Relaxed structures: Fm-3m Mg2Si(111) on Fm-3m Be2C(111)

3 cells of Mg2Si(111) on 7 of Be2C(111), with [1-21] along [2-31]; the film is strained by +4.5% and +4.5% in the plane and −1.6% along its normal. The learned potential PET-MAD placed the film on the substrate, for up to three pairs of terminations. DFT then relaxed up to 6 Å on each side of the interface, with the rest of the substrate held and the rest of the film rigid, and the same atoms of each slab alone.

The interface (112 Be, 56 C, 42 Mg and 21 Si atoms), relaxed in r2SCAN+rVV10:
231
Lattice="-1.5291 7.9457 0 -6.1166 -5.2971 0 0 0 57.6" pbc="T T F"
Be -6.116 -1.764 7.142
Be -3.058 -1.764 7.142
Be -4.587 0.885 7.142
Be -1.529 0.885 7.142
Be -6.116 3.534 7.142
Be -3.058 3.534 7.142
Be -1.529 6.182 7.142
C -6.115 -3.531 7.615
C -4.586 -0.882 7.615
C -1.528 -0.882 7.615
C -6.115 1.767 7.615
C -3.057 1.767 7.615
C -4.586 4.415 7.615
C -1.528 4.415 7.615
Be -6.116 -5.296 8.236
Be -4.586 -2.647 8.236
Be -6.115 0.002 8.236
Be -3.057 0.001 8.236
Be -4.586 2.65 8.236
Be -1.528 2.65 8.236
Be -3.057 5.299 8.236
Be -6.115 -3.53 9.491
Be -4.586 -0.882 9.491
Be -1.528 -0.882 9.491
Be -6.115 1.767 9.491
Be -3.057 1.767 9.491
Be -4.586 4.415 9.491
Be -1.528 4.415 9.491
C -4.587 -2.648 10.128
C -6.116 0.001 10.128
C -3.058 0.001 10.128
C 0 0.001 10.128
C -4.587 2.649 10.128
C -1.529 2.649 10.128
C -3.058 5.298 10.128
Be -6.116 -1.765 10.737
Be -3.058 -1.765 10.737
Be -4.587 0.883 10.737
Be -1.529 0.883 10.737
Be -6.116 3.532 10.737
Be -3.058 3.532 10.737
Be -1.529 6.181 10.737
Be -4.587 -2.649 11.979
Be -6.117 0 11.979
Be -3.058 0 11.979
Be 0 0 11.979
Be -4.587 2.649 11.979
Be -1.529 2.649 11.979
Be -3.058 5.297 11.979
C -6.117 -1.766 12.603
C -3.058 -1.766 12.603
C -4.587 0.883 12.603
C -1.529 0.883 12.603
C -6.117 3.531 12.603
C -3.058 3.531 12.603
C -1.529 6.18 12.603
Be -6.117 -3.531 13.227
Be -4.587 -0.883 13.227
Be -1.529 -0.883 13.227
Be -6.117 1.766 13.227
Be -3.058 1.766 13.227
Be -4.587 4.414 13.227
Be -1.529 4.414 13.227
Be -6.117 -1.766 14.476
Be -3.058 -1.766 14.476
Be -4.587 0.883 14.476
Be -1.529 0.883 14.476
Be -6.117 3.531 14.476
Be -3.058 3.531 14.476
Be -1.529 6.18 14.476
C -6.117 -3.531 15.1
C -4.587 -0.883 15.1
C -1.529 -0.883 15.1
C -6.117 1.766 15.1
C -3.058 1.766 15.1
C -4.587 4.414 15.1
C -1.529 4.414 15.1
Be -4.587 -2.649 15.724
Be -6.117 0 15.724
Be -3.058 0 15.724
Be 0 0 15.724
Be -4.587 2.649 15.724
Be -1.529 2.649 15.724
Be -3.058 5.297 15.724
Be -6.117 -3.531 16.973
Be -4.587 -0.883 16.973
Be -1.529 -0.883 16.973
Be -6.117 1.766 16.973
Be -3.058 1.766 16.973
Be -4.587 4.414 16.973
Be -1.529 4.414 16.973
C -4.587 -2.649 17.597
C -6.117 0 17.597
C -3.058 0 17.597
C 0 0 17.597
C -4.587 2.649 17.597
C -1.529 2.649 17.597
C -3.058 5.297 17.597
Be -6.117 -1.766 18.221
Be -3.058 -1.766 18.221
Be -4.587 0.883 18.221
Be -1.529 0.883 18.221
Be -6.117 3.531 18.221
Be -3.058 3.531 18.221
Be -1.529 6.18 18.221
Be -4.587 -2.649 19.47
Be -6.117 0 19.47
Be -3.058 0 19.47
Be 0 0 19.47
Be -4.587 2.649 19.47
Be -1.529 2.649 19.47
Be -3.058 5.297 19.47
C -6.117 -1.766 20.094
C -3.058 -1.766 20.094
C -4.587 0.883 20.094
C -1.529 0.883 20.094
C -6.117 3.531 20.094
C -3.058 3.531 20.094
C -1.529 6.18 20.094
Be -6.117 -3.531 20.719
Be -4.587 -0.883 20.719
Be -1.529 -0.883 20.719
Be -6.117 1.766 20.719
Be -3.058 1.766 20.719
Be -4.587 4.414 20.719
Be -1.529 4.414 20.719
Be -6.132 -1.769 21.962
Be -3.053 -1.75 21.962
Be -4.584 0.881 21.97
Be -1.529 0.886 21.969
Be -6.106 3.519 21.962
Be -3.061 3.53 21.969
Be -1.529 6.18 21.961
C -6.131 -3.524 22.581
C -4.574 -0.873 22.582
C -1.534 -0.871 22.579
C -6.104 1.764 22.579
C -3.058 1.766 22.639
C -4.586 4.398 22.581
C -1.537 4.404 22.579
Be -4.587 -2.648 23.169
Be -6.135 -0.006 23.191
Be -3.039 0.025 23.225
Be -7.631 2.635 23.191
Be -4.575 2.62 23.226
Be -1.56 2.652 23.225
Be -3.054 5.317 23.191
Be -6.146 -3.548 24.435
Be -4.586 -0.85 24.438
Be -4.558 4.399 24.435
Be -1.517 -0.83 24.498
Be -6.077 1.728 24.498
Be -1.581 4.399 24.496
Be -3.058 1.765 24.74
C -4.587 -2.649 25.015
C -6.139 -0.018 25.031
C -7.618 2.637 25.03
C -3.061 5.326 25.028
C -3.042 -0.039 25.248
C -4.628 2.654 25.246
C -1.504 2.682 25.244
Be -3.07 -1.831 25.473
Be -6.055 -1.746 25.467
Be -6.165 3.575 25.465
Be -1.529 6.18 25.528
Be -4.664 0.722 25.862
Be -1.348 0.898 25.862
Be -3.159 3.68 25.86
Mg -2.636 -0.647 27.661
Mg -5.369 2.617 27.658
Mg -1.174 3.359 27.663
Si -5.13 0.035 28.381
Si -0.513 0.85 28.378
Si -3.53 4.444 28.374
Mg -4.58 -2.641 29.208
Mg -1.524 6.19 29.299
Mg -3.054 1.772 29.479
Mg -5.097 0.019 31.127
Mg -0.515 0.887 31.126
Mg -3.557 4.422 31.124
Si -4.582 -2.639 31.962
Si -1.525 6.189 32.018
Si -3.053 1.776 32.09
Mg -2.541 -0.874 32.905
Mg -5.599 2.657 32.905
Mg -1.012 3.54 32.905
Mg -4.58 -2.64 34.737
Mg -3.051 1.774 34.737
Mg -1.522 6.188 34.737
Si -2.54 -0.875 35.615
Si -5.598 2.657 35.615
Si -1.011 3.54 35.615
Mg -5.09 0.009 36.495
Mg -0.502 0.892 36.495
Mg -3.56 4.423 36.495
Mg -2.541 -0.875 38.327
Mg -5.599 2.657 38.327
Mg -1.012 3.54 38.327
Si -5.088 0.008 39.205
Si -0.501 0.891 39.205
Si -3.559 4.423 39.205
Mg -4.58 -2.64 40.085
Mg -3.051 1.775 40.085
Mg -1.522 6.189 40.085
Mg -5.09 0.008 41.917
Mg -0.502 0.891 41.917
Mg -3.561 4.422 41.917
Si -4.579 -2.64 42.795
Si -3.049 1.774 42.795
Si -1.52 6.188 42.795
Mg -2.541 -0.874 43.675
Mg -5.599 2.657 43.675
Mg -1.012 3.54 43.675
Mg -4.58 -2.64 45.507
Mg -3.051 1.774 45.507
Mg -1.522 6.188 45.507
Si -2.541 -0.874 46.362
Si -5.599 2.657 46.362
Si -1.012 3.54 46.362
Mg -5.091 0.008 47.275
Mg -0.503 0.89 47.275
Mg -3.562 4.422 47.275
Mg -2.54 -0.874 49.05
Mg -5.598 2.658 49.05
Mg -1.011 3.541 49.05
Si -5.087 0.012 50.023
Si -0.5 0.895 50.023
Si -3.558 4.427 50.023
Mg -4.579 -2.637 50.592
Mg -3.05 1.778 50.592
Mg -1.521 6.192 50.592

The strained slab of Fm-3m Mg2Si(111) alone (42 Mg and 21 Si atoms), relaxed in r2SCAN+rVV10:
63
Lattice="-1.5291 7.9457 0 -6.1166 -5.2971 0 0 0 35.84" pbc="T T F"
Mg -2.545 -0.874 6.534
Mg -5.605 2.658 6.533
Mg -1.016 3.542 6.534
Si -5.095 0.008 7.102
Si -0.508 0.892 7.102
Si -3.566 4.421 7.102
Mg -4.582 -2.64 8.076
Mg -3.053 1.775 8.077
Mg -1.524 6.189 8.075
Mg -5.09 0.011 9.851
Mg -0.503 0.894 9.851
Mg -3.561 4.425 9.851
Si -4.581 -2.639 10.763
Si -3.052 1.775 10.761
Si -1.523 6.19 10.761
Mg -2.542 -0.873 11.619
Mg -5.601 2.659 11.619
Mg -1.013 3.541 11.619
Mg -4.581 -2.639 13.451
Mg -3.052 1.775 13.451
Mg -1.523 6.189 13.451
Si -2.541 -0.873 14.33
Si -5.599 2.658 14.33
Si -1.012 3.541 14.33
Mg -5.091 0.01 15.209
Mg -0.503 0.893 15.209
Mg -3.562 4.424 15.209
Mg -2.542 -0.874 17.041
Mg -5.601 2.658 17.041
Mg -1.013 3.541 17.041
Si -5.09 0.009 17.92
Si -0.502 0.892 17.92
Si -3.56 4.424 17.92
Mg -4.581 -2.639 18.799
Mg -3.052 1.776 18.799
Mg -1.523 6.19 18.799
Mg -5.091 0.009 20.631
Mg -0.503 0.892 20.631
Mg -3.562 4.423 20.631
Si -4.58 -2.639 21.51
Si -3.051 1.775 21.51
Si -1.522 6.189 21.51
Mg -2.542 -0.873 22.389
Mg -5.601 2.659 22.389
Mg -1.013 3.541 22.389
Mg -4.581 -2.639 24.221
Mg -3.052 1.775 24.221
Mg -1.523 6.189 24.221
Si -2.542 -0.873 25.077
Si -5.6 2.658 25.077
Si -1.013 3.541 25.077
Mg -5.092 0.009 25.989
Mg -0.505 0.892 25.989
Mg -3.563 4.423 25.989
Mg -2.541 -0.873 27.764
Mg -5.6 2.659 27.764
Mg -1.012 3.542 27.764
Si -5.088 0.014 28.737
Si -0.501 0.896 28.737
Si -3.559 4.428 28.737
Mg -4.58 -2.635 29.307
Mg -3.051 1.779 29.307
Mg -1.522 6.193 29.307
